Relaxed point defects in Zr3Ti7Si6 (P-62m)

Each is one defect in a periodic cell, named by the atoms that it adds and removes. Nearby atoms may have rearranged, and its site needn't be the most stable one. Unless it was free, the lattice is the bulk crystal's, which may come from another functional.

One Zr vacancy (Si36Ti42Zr17), relaxed in r2SCAN:
95
Lattice="0 0 10.4459 -11.4514 -6.6115 0 11.4514 -6.6115 0" pbc="T T T"
Zr -0.919 -11.639 0
Si 1.562 -10.697 0
Si -2.28 -9.273 0
Si 5.335 -9.262 0
Zr 2.86 -8.266 0
Zr -4.761 -8.23 0
Zr -1.93 -6.611 0
Si 0.767 -6.611 0
Zr 5.678 -6.611 0
Si 8.385 -6.611 0.001
Zr -4.761 -4.993 0
Zr 2.86 -4.957 0
Si 5.335 -3.961 0
Si -2.28 -3.95 0
Si 1.562 -2.526 0
Zr -0.919 -1.584 0
Ti -7.632 -8.8 1.329
Ti 0.021 -8.847 1.312
Ti 7.631 -8.815 1.318
Ti -7.632 -4.423 1.329
Ti 0.021 -4.376 1.312
Ti 7.631 -4.408 1.318
Ti 0.971 -11.546 2.626
Si -1.495 -10.643 2.6
Si -5.313 -9.193 2.609
Si 2.323 -9.206 2.625
Ti -2.828 -8.323 2.612
Ti 4.799 -8.316 2.614
Si -8.465 -6.611 2.603
Ti -5.8 -6.611 2.6
Si -0.823 -6.611 2.6
Ti 1.85 -6.611 2.604
Si 6.801 -6.611 2.609
Ti 9.478 -6.611 2.61
Ti -2.828 -4.9 2.612
Ti 4.799 -4.907 2.614
Si -5.313 -4.03 2.609
Si 2.323 -4.017 2.625
Si -1.495 -2.58 2.6
Ti 0.971 -1.677 2.626
Ti -3.82 -11.016 3.9
Ti -7.639 -8.808 3.905
Ti -0.002 -8.819 3.899
Ti -7.639 -4.415 3.905
Ti -0.002 -4.404 3.899
Ti -3.82 -2.207 3.9
Zr -0.947 -11.594 5.223
Si 1.521 -10.586 5.223
Si -2.294 -9.251 5.223
Si 5.34 -9.255 5.223
Zr -4.762 -8.237 5.223
Zr 2.876 -8.24 5.223
Zr -9.569 -6.611 5.224
Si -6.883 -6.611 5.222
Zr -1.933 -6.611 5.223
Si 0.765 -6.611 5.223
Zr 5.7 -6.611 5.223
Si 8.398 -6.611 5.223
Zr -4.762 -4.986 5.223
Zr 2.876 -4.983 5.223
Si -2.294 -3.971 5.223
Si 5.34 -3.968 5.223
Si 1.521 -2.637 5.223
Zr -0.947 -1.629 5.223
Ti -3.82 -11.016 6.546
Ti -7.639 -8.808 6.541
Ti -0.002 -8.819 6.547
Ti -7.639 -4.415 6.541
Ti -0.002 -4.404 6.547
Ti -3.82 -2.207 6.546
Ti 0.972 -11.545 7.82
Si -1.495 -10.643 7.845
Si -5.313 -9.193 7.837
Si 2.323 -9.206 7.821
Ti -2.828 -8.323 7.834
Ti 4.799 -8.317 7.832
Si -8.464 -6.611 7.846
Ti -5.8 -6.611 7.845
Si -0.823 -6.611 7.846
Ti 1.85 -6.611 7.842
Si 6.801 -6.611 7.837
Ti 9.477 -6.611 7.837
Ti -2.828 -4.9 7.834
Ti 4.799 -4.906 7.832
Si -5.313 -4.03 7.837
Si 2.323 -4.017 7.821
Si -1.495 -2.58 7.845
Ti 0.972 -1.678 7.82
Ti -7.633 -8.801 9.116
Ti 0.02 -8.846 9.133
Ti 7.631 -8.815 9.128
Ti -7.633 -4.422 9.116
Ti 0.02 -4.377 9.133
Ti 7.631 -4.408 9.128
Si -6.923 -6.611 10.445

One Ti vacancy (Si36Ti41Zr18, net moment 1.1 μB), relaxed in r2SCAN:
95
Lattice="0 0 10.4459 -11.4514 -6.6115 0 11.4514 -6.6115 0" pbc="T T T"
Zr -0.941 -11.586 0.006
Si 1.532 -10.576 0.004
Si -2.291 -9.262 0.004
Si 5.335 -9.255 0.004
Zr -4.754 -8.245 0.001
Zr 2.87 -8.244 0.006
Zr -9.568 -6.606 0.001
Si -6.864 -6.611 0.005
Zr -1.929 -6.615 0.006
Si 0.759 -6.608 0.004
Si 8.403 -6.604 0.004
Zr 2.871 -4.983 0.001
Si -2.286 -3.975 0.004
Si 5.341 -3.974 0.005
Si 1.523 -2.639 0.005
Ti -3.807 -11.013 1.32
Ti 3.807 -11.014 1.32
Ti 0 -4.419 1.32
Ti -3.817 -2.204 1.32
Ti 3.817 -2.204 1.317
Ti 0.992 -11.531 2.616
Si -1.509 -10.64 2.611
Si -5.312 -9.203 2.606
Si 2.334 -9.21 2.611
Ti -2.847 -8.317 2.616
Ti 4.805 -8.326 2.612
Si -8.46 -6.61 2.606
Ti -5.78 -6.617 2.614
Si -0.825 -6.596 2.611
Ti 1.856 -6.599 2.616
Si 6.799 -6.611 2.608
Ti 9.472 -6.61 2.612
Ti -2.826 -4.898 2.612
Ti 4.793 -4.909 2.614
Si -5.309 -4.03 2.608
Si 2.32 -4.021 2.606
Si -1.49 -2.582 2.608
Ti 0.986 -1.697 2.614
Ti 0 -8.815 3.765
Ti -7.624 -4.411 3.909
Ti -0.002 -4.397 3.909
Ti 7.626 -4.414 3.909
Ti -3.817 -2.204 3.904
Ti 3.817 -2.204 3.903
Zr -0.946 -11.588 5.224
Si 1.512 -10.574 5.194
Si 5.344 -9.253 5.231
Si -2.279 -9.245 5.194
Zr -4.753 -8.242 5.221
Zr 2.874 -8.249 5.224
Zr -9.571 -6.606 5.221
Si -6.866 -6.613 5.227
Zr -1.928 -6.609 5.224
Si 0.767 -6.626 5.194
Zr 5.697 -6.612 5.222
Si 8.401 -6.613 5.231
Zr -4.756 -4.983 5.222
Zr 2.873 -4.986 5.221
Si -2.293 -3.969 5.231
Si 5.34 -3.97 5.227
Si 1.526 -2.64 5.227
Zr -0.94 -1.627 5.222
Ti -3.807 -11.011 6.541
Ti 3.805 -11.014 6.541
Ti 0 -8.815 6.534
Ti 0.002 -4.42 6.541
Ti -3.817 -2.204 6.545
Ti 3.817 -2.204 6.543
Ti 0.991 -11.512 7.828
Si -1.481 -10.63 7.846
Si -5.312 -9.196 7.83
Si 2.312 -9.191 7.846
Ti -2.831 -8.325 7.828
Ti 4.798 -8.317 7.838
Si -8.465 -6.614 7.83
Ti -5.788 -6.612 7.836
Si -0.831 -6.626 7.846
Ti 1.84 -6.608 7.828
Si 6.804 -6.611 7.831
Ti 9.484 -6.608 7.838
Ti -2.83 -4.909 7.838
Ti 4.802 -4.904 7.836
Si -5.311 -4.025 7.831
Si 2.326 -4.024 7.83
Si -1.493 -2.587 7.831
Ti 0.986 -1.707 7.836
Ti -7.632 -4.415 9.119
Ti 0.005 -4.402 9.119
Ti 7.627 -4.406 9.119
Ti -3.817 -2.204 9.128
Ti 3.817 -2.204 9.126
Ti 0 -8.815 9.223
Zr 5.695 -6.617 10.442
Zr -4.751 -4.982 10.442
Zr -0.944 -1.623 10.442

One Si vacancy (Si35Ti42Zr18), relaxed in r2SCAN:
95
Lattice="0 0 10.4459 -11.4514 -6.6115 0 11.4514 -6.6115 0" pbc="T T T"
Zr -0.921 -11.606 0
Si 1.551 -10.606 0
Si -2.323 -9.255 0
Si 5.334 -9.275 0
Zr -4.814 -8.186 0
Zr 2.872 -8.238 0
Zr -9.363 -6.611 0
Zr -1.952 -6.611 0
Si 0.752 -6.611 0
Zr 5.699 -6.611 0
Si 8.405 -6.611 0
Zr -4.814 -5.037 0
Zr 2.872 -4.985 0
Si -2.323 -3.968 0
Si 5.334 -3.948 0
Si 1.551 -2.617 0
Zr -0.921 -1.616 0
Ti -7.623 -8.8 1.345
Ti -0.003 -8.828 1.314
Ti -7.623 -4.423 1.345
Ti -0.003 -4.395 1.314
Ti 7.622 -4.401 1.319
Ti -3.83 -2.211 1.319
Ti 0.983 -11.526 2.607
Si -1.494 -10.642 2.606
Si -5.308 -9.184 2.603
Si 2.323 -9.2 2.606
Ti -2.831 -8.319 2.615
Ti 4.806 -8.325 2.613
Si -8.451 -6.611 2.643
Si -0.832 -6.611 2.602
Ti 1.842 -6.611 2.611
Si 6.802 -6.611 2.609
Ti 9.473 -6.611 2.616
Ti -2.831 -4.904 2.615
Ti 4.806 -4.898 2.613
Si -5.308 -4.039 2.603
Si 2.323 -4.023 2.606
Si -1.494 -2.581 2.606
Ti 0.983 -1.697 2.607
Ti -5.771 -6.611 2.693
Ti 3.822 -11.004 3.908
Ti -0.002 -8.816 3.9
Ti 7.633 -8.813 3.899
Ti -0.002 -4.407 3.9
Ti 7.633 -4.41 3.899
Ti 3.822 -2.218 3.908
Zr -0.942 -11.592 5.223
Si 1.523 -10.579 5.223
Si -2.294 -9.253 5.223
Si 5.344 -9.244 5.223
Zr -4.763 -8.25 5.223
Zr 2.874 -8.24 5.223
Zr -9.566 -6.611 5.223
Si -6.872 -6.611 5.223
Zr -1.94 -6.611 5.223
Si 0.762 -6.611 5.223
Zr 5.704 -6.611 5.223
Si 8.403 -6.611 5.223
Zr -4.763 -4.973 5.223
Zr 2.874 -4.983 5.223
Si -2.294 -3.97 5.223
Si 5.344 -3.979 5.223
Si 1.523 -2.644 5.223
Zr -0.942 -1.631 5.223
Ti 3.822 -11.004 6.538
Ti -0.002 -8.816 6.546
Ti 7.633 -8.813 6.547
Ti -0.002 -4.407 6.546
Ti 7.633 -4.41 6.547
Ti 3.822 -2.219 6.538
Ti 0.983 -11.526 7.838
Si -1.494 -10.642 7.84
Si -5.308 -9.184 7.844
Si 2.323 -9.2 7.839
Ti -2.831 -8.319 7.831
Ti 4.806 -8.325 7.833
Si -8.451 -6.611 7.802
Ti -5.771 -6.611 7.753
Si -0.832 -6.611 7.844
Ti 1.842 -6.611 7.835
Si 6.801 -6.611 7.836
Ti 9.473 -6.611 7.83
Ti -2.831 -4.904 7.831
Ti 4.806 -4.898 7.833
Si -5.308 -4.039 7.844
Si 2.323 -4.023 7.839
Si -1.494 -2.581 7.84
Ti 0.983 -1.697 7.838
Ti -7.623 -8.8 9.1
Ti -0.003 -8.828 9.132
Ti -7.623 -4.423 9.1
Ti -0.003 -4.394 9.132
Ti 7.622 -4.401 9.127
Ti -3.83 -2.21 9.127
